Relaxed point defects in Cs8As21Sb3Mg32 (P4mm)

Each is one defect in a periodic cell, named by the atoms that it adds and removes. Nearby atoms may have rearranged, and its site needn't be the most stable one. Unless it was free, the lattice is the bulk crystal's, which may come from another functional.

One As vacancy (As20Cs8Mg32Sb3, charge -3), relaxed in r2SCAN:
63
Lattice="0 0 10.9324 12.7469 0 0 0 12.7469 0" pbc="T T T"
Cs 9.542 0.011 0.061
Cs 12.736 3.188 0.078
Cs 0.009 9.541 0.06
Cs 3.193 12.727 0.079
Sb 6.381 0.013 2.308
Sb 0.013 6.378 2.307
As 9.737 9.735 2.362
As 0.052 0.049 2.497
As 9.592 3.112 2.453
As 3.204 3.204 2.509
As 3.12 9.582 2.457
Mg 7.894 7.887 2.636
Mg 7.978 5.105 3.335
Mg 5.109 7.972 3.36
Mg 4.929 4.921 3.672
Mg 1.616 1.615 3.825
Mg 11.165 1.587 3.807
Mg 11.05 4.768 3.837
Mg 10.945 7.956 3.786
Mg 7.957 10.94 3.787
Mg 4.771 11.047 3.839
Mg 1.59 11.159 3.806
Mg 11.206 11.203 3.818
Mg 4.769 1.664 3.89
Mg 7.986 1.692 3.886
Mg 1.664 4.766 3.891
Mg 1.687 7.985 3.887
As 12.741 3.171 5.526
As 12.732 9.551 5.517
As 3.172 12.74 5.526
As 9.552 12.732 5.515
As 6.345 3.111 5.583
As 3.109 6.346 5.584
As 9.616 6.319 5.574
As 6.319 9.616 5.577
Mg 7.946 7.946 7.002
Mg 4.758 4.758 7.138
Mg 7.956 4.759 7.08
Mg 4.76 7.955 7.085
Mg 1.617 1.617 7.165
Mg 4.796 1.577 7.235
Mg 7.914 1.571 7.225
Mg 11.084 1.61 7.156
Mg 1.577 4.796 7.235
Mg 11.13 4.79 7.213
Mg 1.569 7.914 7.228
Mg 11.13 7.907 7.194
Mg 1.61 11.083 7.157
Mg 4.791 11.13 7.216
Mg 7.907 11.129 7.194
Mg 11.086 11.084 7.158
As 6.366 6.363 8.438
As 3.18 3.18 8.537
As 9.52 3.174 8.512
As 3.175 9.519 8.514
As 9.509 9.509 8.474
As 12.729 6.351 8.589
As 6.354 12.73 8.587
Sb 12.721 12.724 8.739
Cs 9.678 6.297 10.675
Cs 6.307 9.673 10.683
Cs 6.379 3.226 10.911
Cs 3.233 6.381 10.915

One As vacancy (As20Cs8Mg32Sb3, charge -1), relaxed in r2SCAN:
63
Lattice="0 0 10.9324 12.7469 0 0 0 12.7469 0" pbc="T T T"
Cs 12.741 9.483 0.025
Cs 9.483 12.737 0.026
Sb 6.218 0.162 2.276
Sb 0.166 6.223 2.278
As 6.564 6.565 2.397
As 9.572 3.204 2.489
As 3.205 9.572 2.489
As 9.593 9.595 2.462
As 12.693 12.692 2.457
Mg 4.909 4.914 3.45
Mg 4.393 2.036 3.61
Mg 2.041 4.393 3.603
Mg 1.501 1.499 3.83
Mg 11.115 1.557 3.792
Mg 7.906 1.72 3.833
Mg 8.015 4.862 3.768
Mg 1.722 7.905 3.835
Mg 4.861 8.015 3.77
Mg 11.196 7.95 3.778
Mg 8.054 8.052 3.841
Mg 1.557 11.113 3.794
Mg 11.142 11.144 3.808
Mg 7.949 11.197 3.778
Mg 11.224 4.688 3.86
Mg 4.686 11.224 3.864
As 12.691 3.134 5.547
As 6.354 3.227 5.467
As 3.228 6.355 5.471
As 9.592 6.377 5.48
As 12.745 9.515 5.478
As 6.378 9.593 5.48
As 9.515 12.744 5.477
As 3.133 12.689 5.552
Mg 4.762 1.584 7.105
Mg 1.585 4.762 7.102
Mg 4.78 4.781 7.096
Mg 7.939 4.774 7.135
Mg 4.773 7.938 7.137
Mg 11.087 11.087 7.111
Mg 1.599 1.599 7.166
Mg 7.905 1.612 7.167
Mg 11.073 1.627 7.155
Mg 11.133 4.747 7.192
Mg 1.615 7.904 7.171
Mg 11.152 7.935 7.168
Mg 7.956 7.955 7.152
Mg 1.627 11.072 7.158
Mg 4.746 11.133 7.197
Mg 7.936 11.152 7.168
As 3.197 3.197 8.469
As 9.488 3.196 8.514
As 12.739 6.342 8.482
As 6.374 6.373 8.468
As 3.197 9.488 8.518
As 9.527 9.526 8.481
As 6.344 12.74 8.483
Sb 12.692 12.693 8.71
Cs 6.461 3.313 10.826
Cs 3.313 6.455 10.827
Cs 12.605 3.162 10.886
Cs 9.53 6.398 10.916
Cs 6.397 9.53 10.919
Cs 3.161 12.61 10.89

One As vacancy (As20Cs8Mg32Sb3, charge -2, atomic moments summing to 0.2 μB), loosely relaxed in r2SCAN:
63
Lattice="0 0 10.9324 12.7469 0 0 0 12.7469 0" pbc="T T T"
Cs 9.552 0.011 0.047
Cs 0.01 9.551 0.044
Cs 12.739 3.184 0.055
Cs 3.188 12.729 0.054
Sb 6.39 0.006 2.299
Sb 0.005 6.387 2.298
As 9.757 9.749 2.368
As 0.052 0.053 2.478
As 3.186 3.186 2.496
As 9.501 3.212 2.462
As 3.211 9.501 2.46
Mg 7.936 7.957 2.853
Mg 7.845 5.071 3.591
Mg 5.084 7.859 3.582
Mg 1.604 1.605 3.818
Mg 11.137 1.627 3.764
Mg 4.833 4.821 3.761
Mg 11.032 4.798 3.823
Mg 11.029 8.022 3.803
Mg 4.802 11.029 3.822
Mg 8.021 11.023 3.802
Mg 1.626 11.134 3.763
Mg 11.232 11.227 3.819
Mg 4.754 1.63 3.865
Mg 7.973 1.691 3.873
Mg 1.631 4.751 3.862
Mg 1.69 7.974 3.869
As 12.726 3.181 5.498
As 9.566 6.35 5.511
As 3.147 6.355 5.548
As 0.002 9.554 5.5
As 6.351 9.568 5.519
As 3.183 12.723 5.498
As 9.555 12.745 5.499
As 6.356 3.136 5.561
Mg 7.947 7.947 7.025
Mg 1.619 1.618 7.139
Mg 11.089 1.619 7.14
Mg 7.958 4.764 7.115
Mg 4.769 7.958 7.115
Mg 1.621 11.087 7.141
Mg 11.092 11.089 7.149
Mg 4.794 1.575 7.214
Mg 7.925 1.571 7.215
Mg 1.58 4.791 7.206
Mg 4.764 4.759 7.163
Mg 11.119 4.786 7.178
Mg 1.574 7.927 7.208
Mg 11.127 7.922 7.17
Mg 4.791 11.115 7.185
Mg 7.92 11.122 7.175
As 3.175 3.175 8.521
As 9.527 3.178 8.506
As 6.366 6.363 8.455
As 12.721 6.351 8.537
As 3.177 9.523 8.506
As 9.517 9.512 8.465
As 6.355 12.716 8.545
Sb 12.734 12.731 8.703
Cs 9.626 6.353 10.73
Cs 6.354 9.625 10.728
Cs 6.38 3.184 10.892
Cs 3.188 6.382 10.89

One Sb vacancy (As21Cs8Mg32Sb2, charge -3), loosely relaxed in r2SCAN:
63
Lattice="0 0 10.9324 12.7469 0 0 0 12.7469 0" pbc="T T T"
Cs 0.008 3.188 0.007
Cs 9.476 0.061 0.209
Cs 0.055 9.487 0.205
Sb 6.356 0.016 2.13
Sb 0.014 6.354 2.132
As 3.212 3.209 2.404
As 9.583 3.204 2.408
As 6.392 6.386 2.367
As 3.211 9.575 2.406
As 9.596 9.59 2.431
As 0.014 0.013 2.49
Mg 8.015 1.616 3.742
Mg 4.807 4.801 3.717
Mg 7.989 4.801 3.714
Mg 1.622 8.01 3.741
Mg 4.808 7.983 3.712
Mg 7.988 7.984 3.705
Mg 8.016 11.165 3.749
Mg 1.618 1.615 3.79
Mg 4.762 1.624 3.753
Mg 11.158 1.608 3.845
Mg 1.628 4.76 3.754
Mg 11.157 4.758 3.754
Mg 11.169 8.011 3.754
Mg 1.613 11.154 3.835
Mg 4.763 11.152 3.751
Mg 11.17 11.166 3.897
As 3.272 0.021 5.374
As 9.502 0.03 5.361
As 6.387 3.208 5.403
As 0.029 3.269 5.374
As 3.211 6.384 5.405
As 9.558 6.381 5.403
As 0.04 9.497 5.358
As 6.386 9.553 5.399
Mg 4.775 1.576 7.083
Mg 8.058 1.556 7.138
Mg 1.579 4.768 7.089
Mg 4.754 4.751 7.073
Mg 7.966 4.775 7.093
Mg 11.175 4.753 7.098
Mg 7.918 7.917 7.078
Mg 1.562 8.047 7.136
Mg 4.778 7.966 7.091
Mg 4.76 11.172 7.09
Mg 1.469 1.478 7.227
Mg 11.183 8.097 7.171
Mg 8.099 11.178 7.166
Mg 1.302 11.165 7.546
Mg 11.174 1.31 7.585
Mg 11.215 11.217 8.168
As 6.38 0.003 8.414
As 3.178 3.171 8.416
As 6.321 6.321 8.4
As 0.006 6.376 8.419
As 9.552 3.257 8.472
As 9.382 9.382 8.546
As 3.254 9.557 8.462
Cs 6.364 3.259 10.828
Cs 3.256 6.367 10.83
Cs 6.365 9.503 10.848
Cs 3.188 0.004 10.921
Cs 9.504 6.369 10.852

One Sb vacancy (As21Cs8Mg32Sb2, charge -1, atomic moments summing to 0.5 μB), relaxed in r2SCAN:
63
Lattice="0 0 10.9324 12.7469 0 0 0 12.7469 0" pbc="T T T"
Sb 6.379 0.009 2.192
Sb 0.013 6.377 2.19
As 0.011 0.008 2.432
As 3.209 3.202 2.447
As 9.565 3.197 2.438
As 6.382 6.38 2.444
As 3.203 9.567 2.439
As 9.565 9.566 2.444
Mg 1.605 1.603 3.775
Mg 4.755 1.62 3.799
Mg 8.016 1.617 3.793
Mg 11.16 1.599 3.781
Mg 1.622 4.75 3.791
Mg 4.793 4.791 3.774
Mg 7.976 4.786 3.766
Mg 11.143 4.751 3.783
Mg 1.621 8.014 3.787
Mg 4.789 7.973 3.768
Mg 7.975 7.971 3.766
Mg 11.14 8.009 3.785
Mg 4.756 11.141 3.792
Mg 8.011 11.139 3.793
Mg 1.6 11.157 3.781
Mg 11.161 11.158 3.795
As 3.196 0.001 5.442
As 0.003 3.195 5.434
As -0.001 9.562 5.435
As 9.569 12.743 5.441
As 6.382 3.19 5.469
As 3.192 6.379 5.465
As 9.558 6.371 5.458
As 6.374 9.556 5.463
Mg 4.768 1.586 7.143
Mg 8.009 1.569 7.148
Mg 11.163 4.747 7.131
Mg 1.588 4.764 7.138
Mg 4.772 4.769 7.145
Mg 7.972 4.768 7.149
Mg 1.571 8.004 7.141
Mg 4.771 7.972 7.149
Mg 7.955 7.952 7.145
Mg 11.148 7.989 7.144
Mg 4.752 11.16 7.137
Mg 1.531 1.535 7.229
Mg 7.995 11.146 7.152
Mg 11.235 1.487 7.294
Mg 1.486 11.229 7.281
Mg 11.219 11.22 7.379
As 12.741 6.37 8.442
As 6.374 12.739 8.449
As 3.183 3.181 8.478
As 9.565 3.188 8.487
As 6.358 6.358 8.461
As 9.525 9.518 8.497
As 3.185 9.564 8.486
Cs 3.188 0.002 10.902
Cs 0.006 3.178 10.897
Cs 6.383 3.249 10.881
Cs 3.255 6.379 10.875
Cs 9.498 6.367 10.882
Cs 6.373 9.497 10.89
Cs 12.74 9.559 10.907
Cs 9.558 12.741 10.915

One Sb vacancy (As21Cs8Mg32Sb2, charge -2, atomic moments summing to 0.2 μB), loosely relaxed in r2SCAN:
63
Lattice="0 0 10.9324 12.7469 0 0 0 12.7469 0" pbc="T T T"
Cs 9.556 0.011 0.034
Cs 0.029 9.558 0.056
Sb 0.023 6.378 2.139
Sb 6.383 0.019 2.175
As 0.008 0.012 2.446
As 3.221 3.205 2.431
As 9.565 3.19 2.432
As 6.388 6.38 2.428
As 3.208 9.57 2.425
As 9.566 9.576 2.441
Mg 7.977 7.982 3.747
Mg 1.604 1.615 3.772
Mg 4.758 1.62 3.791
Mg 8.018 1.614 3.8
Mg 11.167 1.606 3.806
Mg 1.617 4.756 3.761
Mg 4.801 4.793 3.759
Mg 7.984 4.787 3.758
Mg 11.161 4.752 3.758
Mg 1.603 8.02 3.761
Mg 4.794 7.983 3.752
Mg 11.165 8.015 3.759
Mg 1.592 11.144 3.795
Mg 4.757 11.143 3.782
Mg 8.012 11.146 3.79
Mg 11.172 11.148 3.84
As 3.193 0.01 5.44
As 9.57 0.004 5.444
As 0.016 3.217 5.395
As 6.389 3.194 5.444
As 3.192 6.388 5.448
As 9.566 6.376 5.449
As 0.007 9.53 5.378
As 6.371 9.557 5.439
Mg 4.782 1.599 7.119
Mg 8.042 1.554 7.146
Mg 11.185 4.722 7.118
Mg 1.589 4.769 7.119
Mg 4.783 4.77 7.103
Mg 7.97 4.758 7.139
Mg 7.922 7.94 7.118
Mg 4.766 7.982 7.144
Mg 4.737 11.169 7.123
Mg 11.163 8.033 7.17
Mg 1.529 8.063 7.158
Mg 7.996 11.133 7.153
Mg 1.515 1.569 7.257
Mg 11.276 1.43 7.397
Mg 1.36 11.196 7.395
Mg 11.246 11.159 7.649
As 6.372 0.001 8.431
As 6.344 6.342 8.447
As 12.744 6.359 8.435
As 3.214 3.199 8.463
As 9.559 3.205 8.484
As 9.441 9.471 8.531
As 3.217 9.571 8.49
Cs 3.244 6.389 10.846
Cs 3.16 0.003 10.879
Cs 0.011 3.15 10.871
Cs 6.39 3.247 10.854
Cs 9.505 6.35 10.861
Cs 6.352 9.502 10.875

One interstitial As atom (As22Cs8Mg32Sb3, charge +1), loosely relaxed in r2SCAN:
65
Lattice="0 0 10.9324 12.7469 0 0 0 12.7469 0" pbc="T T T"
As 3.841 1.122 1.833
Sb 6.354 0.176 2.237
Sb 0.012 6.353 2.225
As 12.742 0.049 2.415
As 3.213 9.583 2.416
As 9.504 9.642 2.442
As 9.566 3.216 2.463
As 6.417 6.407 2.451
As 3.316 3.377 2.594
Mg 11.176 1.618 3.744
Mg 4.799 8.013 3.719
Mg 1.598 11.197 3.662
Mg 11.145 11.206 3.723
Mg 1.671 1.538 3.756
Mg 8.024 4.844 3.766
Mg 11.124 4.765 3.825
Mg 1.638 8.022 3.751
Mg 7.975 7.997 3.777
Mg 11.105 8.028 3.764
Mg 4.686 11.218 3.78
Mg 8.026 1.744 3.908
Mg 1.544 4.768 3.935
Mg 4.932 4.891 3.92
Mg 7.96 11.116 3.91
Mg 4.757 1.704 4.238
As 9.503 0.01 5.447
As 3.185 6.332 5.424
As 6.358 9.565 5.442
As 12.723 9.559 5.383
As 12.744 3.161 5.479
As 9.559 6.385 5.457
As 3.187 -0.001 5.576
As 6.406 3.217 5.581
Mg 1.539 7.889 7.047
Mg 1.576 11.052 7.035
Mg 11.065 11.072 7.049
Mg 11.075 1.627 7.103
Mg 4.792 7.894 7.051
Mg 7.95 7.946 7.128
Mg 11.13 7.937 7.128
Mg 4.789 11.097 7.126
Mg 1.607 1.616 7.16
Mg 7.931 1.565 7.249
Mg 1.574 4.759 7.199
Mg 4.754 4.753 7.218
Mg 7.972 4.793 7.188
Mg 11.139 4.77 7.162
Mg 7.942 11.122 7.186
Mg 4.744 1.543 7.39
As 3.166 9.415 8.294
As 3.153 3.203 8.547
As 9.538 3.192 8.495
As 6.356 6.378 8.464
As 12.722 6.366 8.456
As 9.53 9.509 8.45
As 6.363 12.661 8.545
Sb 12.672 12.69 8.608
Cs 3.01 11.868 10.501
Cs 3.24 6.486 10.842
Cs 9.567 0.119 10.918
Cs 0.11 3.136 10.925
Cs 6.266 3.307 10.904
Cs 9.494 6.242 10.889
Cs 6.52 9.453 10.893
Cs 12.497 9.47 10.882

One interstitial As atom (As22Cs8Mg32Sb3, charge +3), loosely relaxed in r2SCAN:
65
Lattice="0 0 10.9324 12.7469 0 0 0 12.7469 0" pbc="T T T"
As 1.559 1.529 1.328
Sb 6.363 0.038 2.21
Sb 0.039 6.367 2.216
As 9.581 3.191 2.423
As 6.358 6.357 2.377
As 3.191 9.58 2.419
As 9.598 9.594 2.402
As 2.999 3.011 2.508
As 0.106 0.113 2.591
Mg 7.971 4.79 3.697
Mg 4.793 7.972 3.695
Mg 7.971 7.969 3.715
Mg 8.004 1.652 3.767
Mg 11.091 4.794 3.766
Mg 4.854 4.856 3.836
Mg 1.656 8.005 3.769
Mg 11.134 8.008 3.787
Mg 4.795 11.09 3.759
Mg 8.008 11.134 3.78
Mg 4.776 1.5 3.936
Mg 11.114 1.72 3.885
Mg 1.498 4.779 3.948
Mg 1.719 11.116 3.876
Mg 11.101 11.101 3.862
Mg 1.565 1.572 4.234
As 9.626 0.012 5.439
As 6.312 3.183 5.404
As 3.185 6.312 5.407
As 9.55 6.394 5.389
As 6.397 9.549 5.385
As 0.013 9.625 5.439
As 12.731 3.199 5.572
As 3.198 12.733 5.564
Mg 7.953 1.595 7.098
Mg 7.926 4.812 7.054
Mg 11.094 4.839 7.107
Mg 4.814 7.926 7.05
Mg 1.598 7.951 7.099
Mg 7.963 7.963 7.096
Mg 11.122 7.991 7.107
Mg 4.841 11.092 7.098
Mg 7.992 11.121 7.102
Mg 4.784 1.611 7.231
Mg 11.122 1.62 7.211
Mg 1.612 4.782 7.239
Mg 4.777 4.776 7.165
Mg 1.623 11.12 7.203
Mg 11.132 11.131 7.207
Mg 1.643 1.64 7.388
As 9.472 3.234 8.382
As 6.38 6.38 8.411
As 12.716 6.42 8.404
As 3.237 9.474 8.376
As 6.419 12.714 8.398
As 9.529 9.528 8.45
As 3.241 3.238 8.576
Sb 0.002 12.738 8.836
Cs 3.654 12.173 10.647
Cs 12.193 3.643 10.656
Cs 6.43 3.276 10.812
Cs 3.28 6.434 10.812
Cs 9.415 6.486 10.848
Cs 6.499 9.408 10.847
Cs 12.745 9.478 10.904
Cs 9.481 12.745 10.902

One interstitial As atom (As22Cs8Mg32Sb3, charge -1), loosely relaxed in r2SCAN:
65
Lattice="0 0 10.9324 12.7469 0 0 0 12.7469 0" pbc="T T T"
Cs 3.184 0.001 0.026
Cs 0.001 3.211 0.009
Cs 0.002 9.531 0.011
Cs 9.572 12.74 0.035
Sb 6.377 12.743 2.207
Sb 0.009 6.377 2.256
As 0.001 0.005 2.368
As 6.381 6.369 2.364
As 3.201 3.178 2.489
As 9.554 3.176 2.492
As 3.203 9.573 2.484
As 9.558 9.574 2.49
Mg 1.558 1.579 3.762
Mg 11.188 1.573 3.765
Mg 1.637 4.741 3.835
Mg 11.119 4.743 3.836
Mg 4.798 4.811 3.767
Mg 7.953 4.809 3.766
Mg 4.799 7.931 3.757
Mg 7.958 7.931 3.761
Mg 1.64 8.008 3.839
Mg 11.117 8.005 3.835
Mg 1.561 11.173 3.754
Mg 11.193 11.172 3.767
Mg 4.738 1.625 3.898
Mg 8.005 1.631 3.899
Mg 4.746 11.112 3.893
Mg 8.007 11.111 3.9
As 6.378 -0.001 5.414
As 2.931 0.001 5.47
As 0.001 3.206 5.476
As 6.37 3.444 5.476
As 3.173 6.371 5.47
As 9.576 6.371 5.471
As 6.378 9.297 5.464
As 0.002 9.536 5.473
As 9.821 12.74 5.482
Mg 4.764 1.632 7.04
Mg 7.993 1.624 7.044
Mg 4.76 11.12 7.041
Mg 7.991 11.116 7.041
Mg 1.594 1.618 7.14
Mg 11.158 1.619 7.147
Mg 1.6 4.78 7.148
Mg 11.144 4.78 7.142
Mg 1.599 7.955 7.143
Mg 11.145 7.955 7.148
Mg 1.596 11.118 7.136
Mg 11.156 11.113 7.142
Mg 4.795 4.823 7.16
Mg 7.945 4.82 7.165
Mg 4.801 7.924 7.155
Mg 7.946 7.918 7.155
As 3.214 9.542 8.444
As 6.375 12.745 8.377
As 3.212 3.194 8.453
As 9.53 3.193 8.453
As 12.744 6.365 8.469
As 9.529 9.538 8.451
As 6.368 6.372 8.569
Sb 0.005 12.737 8.767
Cs 6.372 3.283 10.906
Cs 3.242 6.37 10.892
Cs 9.509 6.37 10.899
Cs 6.376 9.456 10.901

One interstitial As atom (As22Cs8Mg32Sb3, charge -3), loosely relaxed in r2SCAN:
65
Lattice="0 0 10.9324 12.7469 0 0 0 12.7469 0" pbc="T T T"
Cs 6.396 3.394 1.06
Sb 0.005 6.391 2.13
As 0.012 0.005 2.344
Sb 6.387 0.001 2.275
As 3.184 9.583 2.357
As 9.58 9.574 2.363
As 3.212 3.202 2.494
As 9.555 3.195 2.514
As 6.378 6.421 2.537
Mg 1.591 1.597 3.681
Mg 11.175 1.588 3.688
Mg 1.625 4.769 3.734
Mg 11.137 4.769 3.741
Mg 1.63 8.018 3.728
Mg 4.767 8.006 3.719
Mg 7.985 8.003 3.726
Mg 11.124 8.007 3.736
Mg 4.745 11.124 3.749
Mg 1.597 11.175 3.685
Mg 11.169 11.17 3.687
Mg 8.022 11.117 3.754
Mg 4.761 1.641 3.941
Mg 4.788 4.802 3.944
Mg 7.961 4.798 3.942
Mg 7.997 1.638 3.963
As 0.002 3.185 5.295
As 6.374 9.55 5.32
As 6.371 3.202 5.403
As 3.134 6.423 5.398
As 9.602 6.412 5.409
As 0.001 9.571 5.352
As 3.16 12.717 5.418
As 9.603 12.703 5.416
Mg 1.569 1.626 6.984
Mg 11.159 1.622 6.993
Mg 1.549 4.804 7.04
Mg 11.193 4.796 7.044
Mg 4.769 7.967 7.046
Mg 7.963 7.969 7.048
Mg 1.63 11.101 7.038
Mg 11.116 11.091 7.039
Mg 1.578 7.961 7.063
Mg 11.154 7.955 7.071
Mg 4.787 11.056 7.051
Mg 7.962 11.066 7.058
Mg 4.868 1.642 7.542
Mg 7.865 1.641 7.592
Mg 4.898 4.613 7.61
Mg 7.828 4.613 7.585
As 2.855 3.194 8.444
As 9.872 3.196 8.449
As 12.74 6.41 8.384
As 3.154 9.516 8.383
As 9.58 9.511 8.389
As 6.365 6.649 8.465
As 6.367 12.367 8.469
Sb 12.745 12.699 8.596
As 6.356 3.073 9.007
Cs 3.338 0.186 10.831
Cs 0.028 3.208 10.815
Cs 3.385 6.263 10.845
Cs 6.42 9.539 10.833
Cs 12.739 9.547 10.811
Cs 9.445 0.212 10.857
Cs 9.374 6.214 10.856

One interstitial As atom (As22Cs8Mg32Sb3, charge +2, atomic moments summing to 0.5 μB), loosely relaxed in r2SCAN:
65
Lattice="0 0 10.9324 12.7469 0 0 0 12.7469 0" pbc="T T T"
As 1.621 1.599 1.34
Sb 6.367 0.022 2.212
Sb 0.02 6.367 2.213
As 9.573 3.2 2.427
As 6.363 6.362 2.387
As 3.199 9.572 2.426
As 9.6 9.599 2.413
As 0.119 0.124 2.598
As 3.064 3.07 2.626
Mg 7.969 4.79 3.71
Mg 4.791 7.969 3.709
Mg 7.976 7.975 3.723
Mg 8.002 1.644 3.765
Mg 11.131 1.707 3.848
Mg 4.841 4.84 3.825
Mg 11.091 4.799 3.771
Mg 1.645 8.002 3.765
Mg 11.135 8.006 3.769
Mg 1.706 11.133 3.843
Mg 4.798 11.092 3.768
Mg 8.007 11.135 3.766
Mg 4.775 1.51 3.895
Mg 1.507 4.778 3.901
Mg 11.118 11.116 3.851
Mg 1.58 1.583 4.241
As 9.624 0.011 5.438
As 6.324 3.186 5.409
As 3.187 6.322 5.41
As 9.545 6.396 5.403
As 6.397 9.544 5.401
As 0.012 9.622 5.437
As 12.722 3.204 5.57
As 3.204 12.723 5.565
Mg 7.949 1.59 7.094
Mg 7.924 4.807 7.061
Mg 11.097 4.833 7.109
Mg 1.591 7.946 7.094
Mg 4.809 7.922 7.059
Mg 7.961 7.959 7.098
Mg 11.131 7.989 7.106
Mg 4.835 11.095 7.103
Mg 7.991 11.13 7.104
Mg 4.787 1.602 7.217
Mg 11.114 1.625 7.192
Mg 1.603 4.785 7.222
Mg 4.777 4.775 7.151
Mg 1.628 11.111 7.187
Mg 11.13 11.128 7.185
Mg 1.64 1.637 7.373
As 9.466 3.229 8.389
As 6.375 6.374 8.419
As 12.717 6.416 8.412
As 3.232 9.464 8.384
As 9.531 9.53 8.448
As 6.418 12.715 8.408
As 3.239 3.237 8.559
Sb 12.741 12.735 8.816
Cs 3.622 12.145 10.647
Cs 12.164 3.609 10.658
Cs 6.41 3.254 10.83
Cs 3.256 6.412 10.83
Cs 9.422 6.486 10.852
Cs 6.497 9.417 10.851
Cs 12.739 9.484 10.91
Cs 9.486 12.741 10.909

One interstitial As atom (As22Cs8Mg32Sb3, charge -2, atomic moments summing to 0.4 μB), loosely relaxed in r2SCAN:
65
Lattice="0 0 10.9324 12.7469 0 0 0 12.7469 0" pbc="T T T"
Cs 6.819 3.407 0.918
Sb 6.446 0.03 2.246
Sb 0.058 6.384 2.159
As 0.048 0.009 2.373
As 3.222 9.573 2.371
As 9.616 9.571 2.38
As 3.24 3.205 2.454
As 6.433 6.393 2.512
As 9.648 3.191 2.587
Mg 1.628 1.601 3.691
Mg 1.675 8.012 3.747
Mg 4.821 7.992 3.701
Mg 8.023 7.991 3.733
Mg 11.167 8.008 3.749
Mg 4.796 11.13 3.719
Mg 1.633 11.167 3.682
Mg 11.205 11.165 3.711
Mg 4.8 1.647 3.844
Mg 11.223 1.566 3.763
Mg 1.66 4.755 3.757
Mg 11.19 4.791 3.803
Mg 8.053 11.121 3.758
Mg 4.829 4.791 3.851
Mg 8.055 1.629 3.976
Mg 8.024 4.801 3.968
As 6.395 9.55 5.325
As 6.372 3.193 5.391
As 12.726 3.185 5.387
As 3.181 6.388 5.422
As 9.633 6.44 5.412
As 0.044 9.565 5.378
As 3.19 12.732 5.411
As 9.634 12.675 5.42
Mg 1.516 1.613 6.985
Mg 1.468 4.804 7.041
Mg 4.776 8.006 7.027
Mg 4.792 11.042 7.027
Mg 11.017 1.606 7.087
Mg 11.038 4.808 7.131
Mg 1.578 7.942 7.103
Mg 7.993 7.955 7.059
Mg 11.165 7.961 7.075
Mg 1.631 11.113 7.056
Mg 7.999 11.084 7.063
Mg 11.137 11.088 7.052
Mg 4.745 1.506 7.231
Mg 4.733 4.797 7.266
Mg 7.61 1.711 7.68
Mg 7.572 4.566 7.692
As 2.886 3.203 8.388
As 12.701 6.384 8.42
As 3.165 9.523 8.385
As 9.597 9.516 8.406
As 9.611 3.189 8.547
As 6.335 6.66 8.455
As 6.352 12.376 8.451
Sb 12.729 12.724 8.63
As 5.691 3.101 8.963
Cs 3.412 0.314 10.776
Cs 3.453 6.103 10.82
Cs 6.334 9.53 10.837
Cs 0.142 9.554 10.845
Cs 12.711 3.19 10.872
Cs 9.507 6.468 10.869
Cs 9.546 12.709 10.901

One interstitial Sb atom (As21Cs8Mg32Sb4, charge +1), relaxed in r2SCAN:
65
Lattice="0 0 10.9324 12.7469 0 0 0 12.7469 0" pbc="T T T"
Cs 12.67 9.543 -0.001
Cs 9.545 12.671 0
Sb 12.733 6.396 2.222
Sb 6.396 12.732 2.221
As 0.003 0.001 2.414
As 6.395 6.394 2.421
As 9.577 9.576 2.44
As 3.252 3.249 2.458
As 9.522 3.181 2.53
As 3.182 9.52 2.532
Mg 1.576 1.574 3.713
Mg 4.787 1.59 3.78
Mg 7.989 1.606 3.839
Mg 11.166 1.578 3.757
Mg 1.592 4.786 3.778
Mg 4.839 4.837 3.769
Mg 7.955 4.8 3.772
Mg 11.113 4.767 3.809
Mg 1.607 7.987 3.841
Mg 4.801 7.953 3.773
Mg 7.981 7.98 3.751
Mg 11.118 8.017 3.809
Mg 4.769 11.111 3.81
Mg 8.018 11.117 3.807
Mg 1.579 11.164 3.759
Mg 11.169 11.167 3.765
As 9.545 6.39 5.446
As 6.391 9.544 5.446
As 3.185 0.044 5.458
As 0.046 3.185 5.457
As 6.305 3.187 5.454
As 3.188 6.304 5.454
As 12.736 9.575 5.476
As 9.576 12.735 5.475
Mg 1.615 1.615 7.123
Mg 7.935 1.553 7.121
Mg 11.123 1.622 7.115
Mg 4.828 4.828 7.125
Mg 7.932 4.801 7.088
Mg 11.112 4.806 7.107
Mg 1.554 7.935 7.122
Mg 4.801 7.931 7.088
Mg 7.966 7.965 7.126
Mg 11.132 7.975 7.143
Mg 1.622 11.122 7.117
Mg 4.806 11.112 7.108
Mg 7.975 11.132 7.142
Mg 4.813 1.539 7.175
Mg 1.54 4.813 7.172
Mg 11.129 11.129 7.159
As 9.473 3.199 8.356
As 3.2 9.472 8.356
As 3.247 3.247 8.45
As 6.383 6.382 8.459
As 12.693 6.376 8.461
As 9.54 9.539 8.477
As 6.377 12.693 8.462
Sb 0.034 0.034 8.752
Cs 11.843 3.473 10.849
Sb 2.419 2.422 10.93
Cs 6.431 3.172 10.867
Cs 3.174 6.428 10.867
Cs 9.394 6.517 10.894
Cs 6.511 9.397 10.892
Cs 3.464 11.844 10.852
